Relaxed structures from a DFT study of an O vacancy near the interface of amorphous Al2O3 on amorphous In3GaZn2O8

They can include metastable forms and reference structures, such as a clean host or a free molecule. Learned potentials proposed many of the starting structures, and made any amorphous part.

A periodic cell (Al52Ga10In30O157Zn20, charge +2), relaxed in r2SCAN:
269
Lattice="11 0 0 0 11 0 0 0 26.1985" pbc="T T T"
O 0.305 10.041 0.233
O 7.526 9.486 0.283
In 8.189 3.509 0.49
O 5.488 7.144 0.607
In 2.525 3.741 0.724
Zn 3.592 0.336 0.792
Zn 6.951 0.262 0.847
O 9.198 5.179 1.027
Ga 5.7 5.265 1.108
In 3.43 7.447 1.139
In 9.378 9.094 1.135
O 5.95 3.171 1.203
O 1.291 7.711 1.183
O 3.829 5.214 1.46
In 0.074 5.999 1.471
O 9.16 2.21 1.739
Zn 0.029 2.381 1.679
O 3.263 9.668 1.751
O 3.278 2.025 1.926
Zn 1.329 9.715 1.983
O 0.997 3.967 2.298
O 5.854 0.111 2.441
O 9.452 7.471 2.442
O 0.857 0.758 2.599
O 8.858 10.52 2.602
O 6.522 5.653 2.78
Zn 8.457 5.722 2.754
In 5.302 2.103 2.86
O 3.951 7.269 3.182
Ga 2.339 1.513 3.483
Zn 4.143 5.221 3.463
Ga 10.315 0.06 3.588
Zn 8.883 2.737 3.567
O 0.588 6.501 3.646
O 0.248 9.415 3.646
In 4.314 9.468 3.566
O 7.164 1.983 3.95
O 9.456 4.516 4.043
Ga 10.214 7.724 4.152
O 6.179 8.937 4.221
In 7.285 10.71 4.167
O 3.639 0.422 4.266
O 4.724 3.558 4.25
Zn 2.332 7.135 4.322
In 0.664 4.433 4.366
O 10.065 1.525 4.623
In 6.448 6.911 4.607
O 1.802 2.583 4.874
O 2.662 5.306 4.856
O 8.566 7.145 5.049
O 3.002 8.742 5.213
Zn 1.217 9.469 5.369
O 8.923 10.175 5.548
In 6.381 2.899 5.659
O 6.885 5.011 5.704
O 10.89 8.095 5.921
O 6.433 0.509 6.017
Zn 4.376 0.519 6.056
In 3.233 3.87 6.147
In 8.989 5.035 6.093
O 5.198 6.96 6.301
O 0.128 4.829 6.37
In 9.171 1.051 6.488
Zn 1.248 1.559 6.484
O 4.595 2.378 6.638
O 8.208 2.984 6.776
O 1.333 10.648 6.831
In 8.927 8.447 6.875
Zn 0.444 6.576 7.093
In 3.94 8.312 7.127
Zn 5.9 5.501 7.335
O 10.703 1.829 7.544
O 4.354 10.351 7.629
O 2.182 2.844 7.676
O 9.418 6.476 7.676
O 1.854 7.796 7.852
O 7.219 8.786 8.027
In 6.476 10.805 8.044
O 4.234 4.73 8.102
Ga 0.995 9.504 8.195
O 8.405 0.581 8.42
In 4.035 2.596 8.713
O 10.239 9.215 8.783
O 5.993 1.764 8.937
In 7.841 2.806 8.875
O 6.91 4.852 8.929
In 0.436 3.042 8.982
Zn 8.702 5.65 9.264
O 4.416 8.11 9.262
O 9.56 3.91 9.674
Zn 2.415 7.574 9.779
O 1.859 9.723 9.824
In 3.993 10.184 9.873
O 3.282 1.151 10.039
In 6.628 8.234 9.962
In 4.96 5.206 10.059
In 9.326 0.133 10.213
O 6.111 10.275 10.234
O 1.905 3.655 10.31
Ga 10.243 8.095 10.308
O 10.876 1.465 10.444
O 8.589 7.25 10.428
O 0.641 6.956 10.524
Zn 1.494 0.482 10.637
O 4.692 3.285 10.761
Zn 6.054 1.725 10.944
O 8.041 1.761 10.886
O 3.31 6.321 11.018
O 6.092 6.538 11.168
O 9.96 9.53 11.54
Ga 3.065 2.683 11.553
In 1.541 5.286 11.565
In 9.429 3.063 11.775
O 3.758 9.548 11.995
Zn 7.951 6.377 12.116
O 2.131 1.242 12.34
In 4.545 7.516 12.285
O 10.914 4.375 12.457
O 7.965 4.496 12.458
O 6.306 8.639 12.621
O 5.286 1.284 12.659
Zn 5.547 10.405 12.725
O 2.811 4.064 12.8
O 10.018 1.493 13.24
Ga 9.987 8.896 13.295
O 8.742 7.519 13.532
Ga 0.826 1.38 13.572
In 2.455 9.456 13.596
O 0.669 8.217 13.72
O 3.406 7.55 13.979
Al 7.547 4.228 14.149
Ga 5.855 2.112 14.17
O 5.657 3.966 14.159
Al 0.108 4.262 14.18
Zn 3.808 4.556 14.256
O 7.661 2.457 14.479
In 7.17 8.574 14.521
O 1.224 10.863 14.541
O 6.37 10.504 14.632
O 0.924 2.807 14.708
O 9.482 4.55 14.801
O 1.228 5.453 14.802
O 9.426 9.918 14.777
In 9.106 1.093 15.132
Al 0.831 7.126 15.11
O 7.281 5.734 15.204
Al 9 5.978 15.733
O 3.125 9.468 15.687
O 4 5.804 15.821
Al 3.685 7.709 15.812
O 5.619 7.714 15.836
O 5.195 1.602 15.876
O 10.221 7.285 15.875
Al 6.125 0.111 16.242
Al 5.746 5.839 16.194
Al 1.812 10.531 16.219
O 2.955 3.555 16.281
Al 9.743 8.982 16.293
O 1.997 7.142 16.416
Al 1.229 2.628 16.453
Al 2.248 5.259 16.49
O 8.052 8.53 16.61
O 10.347 2.025 16.652
O 7.796 0.475 16.758
O 2.084 1.145 16.834
Al 4.523 2.931 16.882
O 0.274 9.738 16.949
O 0.561 4.228 17.122
O 5.781 4.191 17.081
O 8.892 5.111 17.272
Al 9.78 3.546 17.368
Al 6.482 8.295 17.405
O 5.509 9.892 17.386
O 6.525 6.395 17.815
Al 7.319 4.545 17.943
O 4.024 7.786 17.898
O 8.037 2.931 17.995
O 2.586 10.306 18.24
Al 7.9 1.23 18.343
O 2.436 5.327 18.345
O 4.269 2.115 18.418
Al 4.098 9.46 18.351
Al 2.661 1.203 18.632
Al 0.856 9.634 18.649
O 1.437 2.498 18.847
Al 2.796 6.949 18.828
Al 1.065 4.336 18.991
O 1.45 8.036 19.146
O 6.463 0.602 19.176
O 10.242 3.433 19.197
O 6.795 8.45 19.234
O 10.123 8.938 19.309
O 9.303 0.84 19.351
O 10.764 5.837 19.391
Al 10.898 1.76 19.542
Al 6.813 6.708 19.542
O 0.633 0.076 19.663
O 7.782 5.198 19.662
Al 10.956 7.483 19.9
Al 5.114 1.612 19.951
Al 9.474 4.805 19.991
O 4.514 9.401 20.154
O 3.383 0.938 20.333
Al 6.357 9.997 20.288
Al 9.506 10.307 20.259
O 3.357 6.777 20.521
O 1.668 4.369 20.875
O 5.773 6.298 20.88
O 5.924 2.951 20.972
O 7.96 10.14 21.038
O 0.385 1.876 21.295
Al 4.722 7.792 21.334
O 5.56 0.439 21.384
Al 0.862 0.158 21.548
Al 3.773 10.581 21.458
Al 5.833 4.645 21.614
Al 2.795 5.536 21.633
O 0.085 7.413 21.626
O 2.069 9.861 21.591
O 9.734 4.672 21.68
O 10.338 10.345 21.802
O 6.12 8.764 21.949
Al 1.285 3.103 22.092
O 4.144 4.552 22.279
Al 6.469 1.708 22.362
Al 1.66 8.191 22.471
Al 0.04 5.762 22.601
O 3.549 8.231 22.625
O 8.116 2.339 22.747
Al 7.494 9.583 22.658
O 1.794 6.324 22.84
O 7.078 4.892 22.903
O 2.652 2.381 23.025
Al 8.733 4.149 23.07
O 3.947 10.928 23.282
O 0.559 4.056 23.352
O 6.947 0.092 23.547
O 0.935 0.384 23.472
O 8.882 8.889 23.52
Al 10.352 9.986 23.508
Al 3.99 3.372 23.608
O 5.504 2.456 23.69
O 9.69 5.896 23.777
Al 2.579 0.809 23.898
O 0.659 8.785 23.893
O 4.927 6.401 24.041
Al 8.537 1.568 24.322
Al 6.468 5.775 24.345
Al 4.083 7.874 24.257
Al 5.357 10.785 24.371
Al 9.149 7.382 24.489
O 9.766 0.326 24.622
O 9.3 3.368 24.655
O 5.325 9.079 24.829
O 7.469 7.114 24.926
Al 0.04 3.814 25.02
Al 0.484 0.578 25.418
O 3.921 3.36 25.364
O 2.744 8.023 25.364
O 2.305 0.564 25.573
Al 5.627 2.591 25.636
O 6.511 4.583 25.63
O 7.402 1.799 25.672
Al 0.953 8.383 25.668
O 5.138 0.766 25.829
O 10.197 7.757 25.834
O 0.423 2.301 25.899
Al 6.481 8.238 25.893
O 0.977 4.942 25.99

A periodic cell (Al52Ga10In30O157Zn20, charge +1, net moment 1 μB), relaxed in r2SCAN:
269
Lattice="11 0 0 0 11 0 0 0 26.1985" pbc="T T T"
O 0.248 9.994 0.2
O 7.547 9.506 0.302
In 8.117 3.53 0.376
O 5.386 7.122 0.395
In 2.458 3.691 0.729
Zn 3.54 0.299 0.781
O 9.165 5.123 0.994
Ga 5.627 5.264 1.036
Zn 7.427 0.375 1.135
In 3.377 7.432 1.122
O 1.25 7.689 1.133
In 9.394 9.017 1.082
O 5.927 3.199 1.156
O 3.762 5.202 1.431
In 0.035 5.963 1.429
O 8.983 2.114 1.644
Zn 10.896 2.276 1.677
O 3.208 9.638 1.738
O 3.223 1.992 1.921
Zn 1.268 9.722 1.964
O 0.892 3.868 2.267
O 5.908 0.121 2.401
O 9.421 7.409 2.387
O 8.817 10.503 2.537
O 0.781 0.704 2.619
O 6.458 5.703 2.689
Zn 8.389 5.684 2.703
In 5.272 2.078 2.8
O 3.921 7.245 3.153
Zn 4.111 5.185 3.435
Ga 2.274 1.479 3.48
Zn 8.818 2.725 3.496
O 0.551 6.443 3.59
O 0.175 9.353 3.612
In 4.248 9.436 3.561
Ga 10.209 10.98 3.68
O 7.122 1.976 3.939
O 9.383 4.496 3.994
Ga 10.179 7.658 4.105
O 3.593 0.385 4.243
O 4.696 3.522 4.195
O 6.116 8.923 4.22
In 7.2 10.703 4.173
In 0.605 4.371 4.328
Zn 2.287 7.082 4.289
O 10.016 1.558 4.574
In 6.387 6.891 4.575
O 2.612 5.252 4.808
O 1.759 2.544 4.886
O 8.517 7.141 4.997
O 2.916 8.702 5.178
Zn 1.147 9.444 5.346
O 8.952 10.219 5.428
In 6.305 2.906 5.62
O 6.829 5.011 5.67
O 10.842 8.048 5.884
Zn 4.32 0.514 6.035
O 6.381 0.502 6.009
In 8.931 5.008 6.063
In 3.145 3.876 6.183
O 5.099 6.902 6.24
O 0.067 4.811 6.312
In 9.126 1.097 6.456
Zn 1.192 1.55 6.522
O 4.531 2.373 6.623
O 8.12 2.99 6.766
In 8.901 8.428 6.803
O 1.22 10.622 6.814
Zn 0.376 6.533 7.088
In 3.851 8.258 7.078
Zn 5.836 5.485 7.318
O 10.633 1.877 7.55
O 4.299 10.31 7.596
O 2.119 2.827 7.711
O 9.347 6.446 7.652
O 1.767 7.754 7.851
O 7.157 8.783 7.875
In 6.418 10.797 8.025
O 4.169 4.707 8.091
Ga 0.913 9.465 8.181
O 8.344 0.575 8.377
In 3.988 2.567 8.71
O 10.155 9.188 8.775
In 7.769 2.795 8.866
O 6.819 4.883 8.942
O 5.936 1.714 8.975
In 0.372 3.03 9.061
O 4.363 8.009 9.166
Zn 8.669 5.611 9.268
O 9.454 3.863 9.693
In 6.551 8.068 9.732
Zn 2.311 7.52 9.789
O 1.789 9.675 9.801
In 3.906 10.116 9.79
O 3.233 1.105 10.014
In 4.841 5.239 10.065
In 9.277 0.087 10.158
O 6.055 10.087 10.226
O 1.847 3.732 10.337
Ga 10.172 8.079 10.325
O 10.825 1.403 10.44
O 8.516 7.23 10.409
O 0.55 6.928 10.577
Zn 1.45 0.431 10.652
O 4.627 3.285 10.749
O 7.964 1.708 10.903
Zn 5.987 1.857 11.003
O 3.245 6.347 11.055
O 6.037 6.576 11.202
Ga 2.958 2.711 11.526
O 9.906 9.527 11.54
In 1.469 5.34 11.75
In 9.301 2.958 11.855
O 3.723 9.487 11.918
Zn 7.895 6.495 12.175
Zn 5.631 10.313 12.245
O 2.101 1.225 12.325
In 4.522 7.498 12.341
O 10.877 4.076 12.396
O 7.976 4.595 12.56
O 5.413 1.112 12.687
O 2.854 4.06 12.783
O 6.212 8.666 12.924
Ga 10.011 8.97 13.312
O 10.044 1.451 13.372
Ga 0.856 1.377 13.629
O 8.729 7.614 13.588
In 2.564 9.534 13.653
O 0.707 8.418 13.774
O 1.083 5.709 13.978
O 3.447 7.601 14.046
O 5.533 3.685 14.103
Al 0.216 4.218 14.082
Al 7.218 4.174 14.064
Ga 5.997 1.785 14.271
Zn 3.754 4.296 14.364
O 7.726 2.525 14.454
In 7.271 8.846 14.644
O 1.395 10.944 14.645
O 1.175 2.873 14.67
Al 0.851 7.098 14.947
O 9.516 9.941 14.865
O 6.922 10.91 14.97
O 9.89 4.468 15.199
O 7.32 5.596 15.22
In 9.079 1.122 15.25
Al 9.031 5.913 15.726
O 3.194 9.426 15.784
O 4.13 5.806 15.878
O 10.252 7.224 15.856
Al 3.704 7.674 15.861
O 5.199 1.541 15.983
O 5.766 7.712 15.971
O 3.127 3.561 16.282
Al 5.84 5.881 16.287
O 1.996 6.923 16.257
Al 9.878 8.936 16.321
Al 1.904 10.511 16.329
Al 1.421 2.624 16.414
Al 6.353 0.342 16.603
O 10.532 2.115 16.585
Al 2.536 5.262 16.726
O 8.162 8.654 16.711
O 2.184 1.146 16.909
Al 4.595 2.852 16.984
Al 10.176 3.8 17.012
O 5.866 4.116 17.031
O 0.905 4.338 17.035
O 0.374 9.666 16.986
O 7.822 1.217 17.107
O 8.869 5 17.325
O 5.617 9.943 17.403
Al 6.594 8.377 17.467
O 3.972 7.78 17.907
Al 7.278 4.553 17.954
O 6.666 6.29 18.003
O 2.603 10.248 18.244
Al 4.15 9.472 18.304
O 4.237 2.079 18.523
O 2.699 5.34 18.504
Al 2.59 1.129 18.746
Al 0.886 9.555 18.727
Al 7.851 1.676 18.82
O 1.52 2.565 18.866
O 10.26 3.425 18.899
Al 1.268 4.351 19.065
Al 2.889 6.994 19.068
O 7.718 3.464 19.211
O 1.401 7.928 19.242
O 6.818 8.551 19.234
O 6.435 0.703 19.275
O 10.143 8.993 19.298
O 0.074 5.661 19.398
O 0.731 0.175 19.525
O 9.311 0.95 19.482
Al 10.915 1.837 19.451
Al 7.131 6.895 19.693
Al 9.535 4.781 19.826
O 8.785 6.433 19.865
Al 10.675 7.33 19.86
O 4.528 9.535 20.047
Al 4.992 1.545 20.078
Al 9.436 10.331 20.233
Al 6.292 10.009 20.304
O 3.283 0.888 20.471
O 3.562 6.701 20.702
O 6.027 6.119 20.848
O 1.801 4.292 20.933
O 7.915 10.189 21.044
O 5.786 2.847 21.1
O 0.377 1.9 21.232
Al 0.876 0.186 21.43
O 5.521 0.351 21.465
O 1.961 9.788 21.484
Al 3.718 10.37 21.489
Al 5.845 4.527 21.642
O 9.757 4.499 21.559
O 0.018 7.357 21.59
Al 2.828 5.476 21.726
O 10.344 10.378 21.716
Al 4.936 7.427 21.779
O 6.191 8.677 21.915
Al 1.273 3.065 22.107
Al 6.431 1.631 22.389
O 4.189 4.54 22.414
Al 1.593 8.168 22.376
Al 10.993 5.724 22.506
O 3.549 8.393 22.582
O 8.08 2.276 22.713
Al 7.503 9.581 22.651
O 1.776 6.337 22.817
O 7.08 4.804 22.916
Al 8.743 4.077 22.979
O 2.613 2.348 23.068
O 0.54 4.053 23.339
O 3.897 10.879 23.313
O 0.902 0.361 23.406
Al 10.389 10.013 23.422
O 5.093 6.697 23.546
O 8.917 8.9 23.462
O 6.96 0.071 23.579
Al 3.978 3.276 23.639
O 5.469 2.339 23.741
O 9.617 5.862 23.651
O 0.655 8.777 23.841
Al 2.531 0.756 23.894
Al 6.476 5.841 24.245
Al 4.07 8.025 24.225
Al 8.467 1.498 24.288
Al 9.154 7.369 24.389
Al 5.335 10.848 24.395
O 9.745 0.306 24.583
O 9.269 3.34 24.605
O 5.331 9.137 24.833
O 7.462 7.168 24.869
Al 0 3.778 24.997
O 2.734 7.976 25.321
Al 0.419 0.552 25.406
O 3.888 3.358 25.381
O 2.221 0.519 25.567
O 6.406 4.683 25.556
Al 0.929 8.343 25.607
O 7.356 1.776 25.652
Al 5.56 2.5 25.663
O 5.015 0.778 25.835
O 10.198 7.673 25.757
O 0.352 2.268 25.903
Al 6.49 8.291 25.884
O 0.94 4.905 25.969

A periodic cell (Al52Ga10In30O157Zn20, charge +1, net moment 1 μB), relaxed in r2SCAN:
269
Lattice="11 0 0 0 11 0 0 0 26.1985" pbc="T T T"
O 0.292 10.027 0.214
O 7.59 9.543 0.296
In 8.154 3.552 0.377
O 5.417 7.154 0.391
In 2.505 3.692 0.719
Zn 3.611 0.298 0.763
O 9.212 5.13 1.013
Ga 5.664 5.288 1.03
Zn 7.492 0.411 1.141
O 5.97 3.217 1.133
In 3.408 7.444 1.131
O 1.28 7.712 1.146
In 9.428 9.036 1.093
O 3.8 5.213 1.423
In 0.076 5.98 1.44
O 9.007 2.11 1.636
Zn 10.925 2.292 1.668
O 3.249 9.651 1.743
O 3.26 1.99 1.912
Zn 1.309 9.74 1.976
O 0.932 3.872 2.267
O 5.951 0.142 2.372
O 9.447 7.428 2.397
O 0.81 0.723 2.618
O 8.851 10.508 2.554
O 6.489 5.718 2.683
Zn 8.421 5.698 2.715
In 5.32 2.091 2.771
O 3.925 7.241 3.168
Zn 4.122 5.174 3.433
Ga 2.312 1.492 3.481
Zn 8.841 2.707 3.503
O 0.563 6.447 3.602
O 0.211 9.366 3.633
In 4.239 9.419 3.594
Ga 10.259 10.996 3.663
O 7.146 1.966 3.953
O 9.4 4.481 3.994
Ga 10.192 7.67 4.121
O 4.718 3.509 4.168
O 6.127 8.919 4.196
In 7.212 10.698 4.175
O 3.587 0.363 4.259
In 0.617 4.369 4.324
Zn 2.295 7.075 4.314
O 10.026 1.538 4.595
In 6.398 6.889 4.579
O 2.63 5.24 4.805
O 1.767 2.538 4.894
O 8.527 7.127 5.002
O 2.92 8.686 5.219
Zn 1.156 9.444 5.386
O 8.924 10.192 5.471
In 6.294 2.897 5.618
O 6.831 5.003 5.664
O 10.841 8.047 5.902
O 6.368 0.482 6.017
Zn 4.32 0.498 6.05
In 8.936 4.985 6.062
In 3.114 3.88 6.212
O 0.08 4.812 6.306
O 5.124 6.918 6.261
In 9.116 1.07 6.47
Zn 1.173 1.55 6.528
O 4.51 2.37 6.609
O 8.108 2.971 6.763
In 8.887 8.41 6.828
O 1.183 10.621 6.858
Zn 0.37 6.527 7.098
In 3.852 8.236 7.127
Zn 5.843 5.476 7.315
O 10.607 1.926 7.529
O 4.291 10.295 7.621
O 2.105 2.812 7.738
O 9.342 6.42 7.659
O 1.758 7.737 7.885
O 7.161 8.753 7.943
In 6.419 10.763 8.036
O 4.149 4.705 8.069
Ga 0.896 9.446 8.216
O 8.342 0.562 8.401
In 3.985 2.538 8.698
O 10.142 9.144 8.803
In 7.761 2.774 8.864
O 6.803 4.838 8.929
O 5.926 1.693 8.958
In 0.349 3.004 9.085
O 4.356 7.994 9.221
Zn 8.632 5.589 9.259
O 9.429 3.847 9.732
Zn 2.255 7.499 9.833
In 6.54 8.082 9.827
O 1.782 9.65 9.835
In 3.908 10.109 9.826
O 3.209 1.096 10.023
In 4.79 5.231 10.039
In 9.227 0.061 10.208
Ga 10.13 8.031 10.345
O 6.05 10.114 10.256
O 10.799 1.361 10.441
O 1.785 3.701 10.395
O 8.48 7.169 10.446
O 0.511 6.891 10.63
Zn 1.43 0.414 10.66
O 4.6 3.276 10.717
O 7.938 1.703 10.925
Zn 5.96 1.821 10.972
O 3.189 6.307 11.076
O 5.992 6.496 11.199
Ga 2.963 2.676 11.522
O 9.802 9.466 11.561
In 1.433 5.289 11.825
In 9.265 2.971 11.869
O 3.726 9.495 11.941
Zn 7.831 6.402 12.189
O 2.094 1.199 12.339
In 4.473 7.474 12.325
Zn 5.618 10.313 12.369
O 10.796 4.111 12.495
O 5.31 1.153 12.647
O 7.944 4.548 12.72
O 2.839 3.993 12.814
O 6.243 8.569 12.776
O 10.036 1.448 13.349
Ga 9.942 8.882 13.319
Ga 0.854 1.426 13.63
O 8.693 7.475 13.649
In 2.502 9.57 13.615
O 0.675 8.4 13.7
O 3.357 7.614 14.013
O 1.064 5.654 14.093
Ga 5.927 1.765 14.245
O 5.551 3.678 14.218
Al 0.074 4.237 14.204
Al 7.273 4.088 14.252
Zn 3.738 4.279 14.384
O 7.69 2.388 14.551
In 7.194 8.723 14.583
O 1.313 10.95 14.631
O 6.486 10.689 14.709
O 1.024 2.869 14.755
O 9.41 9.904 14.822
Al 0.878 7.135 14.927
In 9.201 1.097 15.247
O 9.717 4.471 15.307
O 7.311 5.384 15.604
O 3.149 9.45 15.737
O 4.003 5.804 15.807
O 10.323 7.299 15.837
Al 3.641 7.693 15.823
Al 9.073 6.044 15.884
O 5.691 7.648 15.912
O 5.262 1.551 16.029
O 3.039 3.559 16.291
O 1.96 6.985 16.29
Al 9.832 8.964 16.309
Al 1.875 10.543 16.301
Al 6.249 0.126 16.391
Al 5.643 5.881 16.391
Al 1.319 2.652 16.515
O 8.14 8.405 16.615
O 10.476 2.1 16.736
Al 2.425 5.272 16.7
O 7.94 0.447 16.864
O 2.146 1.163 16.898
Al 4.533 2.859 16.979
O 0.329 9.731 16.97
O 0.783 4.363 17.093
Al 9.95 3.75 17.212
O 5.653 4.214 17.182
Al 6.572 8.271 17.445
O 5.58 9.831 17.35
Al 7.36 4.588 17.501
O 9.028 5.305 17.552
O 8.051 3.035 17.829
O 3.973 7.764 17.891
O 6.653 6.331 17.995
O 2.615 10.268 18.212
Al 4.141 9.455 18.299
Al 7.944 1.366 18.366
O 4.2 2.081 18.504
O 2.686 5.357 18.471
Al 2.575 1.147 18.745
Al 0.902 9.623 18.692
O 1.481 2.595 18.816
O 6.476 0.708 19.118
O 10.244 3.538 19.095
Al 1.267 4.386 19.06
Al 2.883 7 19.055
O 6.846 8.57 19.201
O 1.457 8.03 19.262
O 10.182 9.057 19.288
O 9.332 0.942 19.372
O 0.781 0.229 19.529
Al 10.899 1.886 19.469
O 0.213 5.807 19.463
Al 7.169 6.913 19.673
Al 9.703 5.031 19.882
Al 10.773 7.466 19.912
Al 5.078 1.596 19.986
O 8.839 6.574 19.969
O 4.556 9.583 20.026
Al 6.333 10.043 20.232
Al 9.467 10.377 20.221
O 3.32 0.954 20.46
O 3.59 6.723 20.681
O 1.844 4.291 20.916
O 6.07 6.162 20.851
O 5.97 2.937 20.961
O 7.942 10.218 21.004
O 0.387 1.932 21.24
Al 0.916 0.224 21.431
O 5.602 0.445 21.368
Al 3.762 10.463 21.438
O 2.022 9.844 21.505
Al 5.894 4.575 21.639
O 9.812 4.613 21.59
O 0.075 7.449 21.643
Al 2.862 5.49 21.698
O 10.373 10.427 21.706
Al 4.962 7.46 21.774
O 6.197 8.732 21.904
Al 1.301 3.092 22.107
Al 6.52 1.69 22.324
O 4.232 4.548 22.371
Al 1.665 8.214 22.403
Al 0.048 5.79 22.552
O 3.566 8.38 22.608
Al 7.536 9.612 22.613
O 8.161 2.329 22.698
O 1.823 6.347 22.809
O 7.136 4.846 22.915
Al 8.806 4.138 22.997
O 2.647 2.37 23.061
O 0.58 4.081 23.346
O 3.969 10.923 23.253
O 0.943 0.396 23.401
O 8.949 8.936 23.443
Al 10.426 10.045 23.413
O 7.002 0.111 23.526
O 5.138 6.711 23.544
Al 4.018 3.299 23.611
O 5.531 2.4 23.665
O 9.67 5.906 23.697
Al 2.586 0.766 23.87
O 0.703 8.824 23.86
Al 6.526 5.876 24.246
Al 4.112 8.028 24.241
Al 8.528 1.543 24.273
Al 9.185 7.422 24.397
Al 5.391 10.873 24.352
O 9.792 0.337 24.579
O 9.323 3.373 24.616
O 5.364 9.168 24.825
O 7.498 7.21 24.876
Al 0.055 3.8 25.005
O 2.77 7.989 25.334
Al 0.478 0.568 25.397
O 3.942 3.385 25.354
O 2.283 0.51 25.544
O 7.396 1.815 25.617
Al 5.613 2.533 25.623
O 6.456 4.716 25.553
Al 0.967 8.38 25.622
O 5.051 0.817 25.777
O 10.231 7.719 25.764
O 0.419 2.286 25.903
Al 6.521 8.332 25.888
O 0.99 4.926 25.979
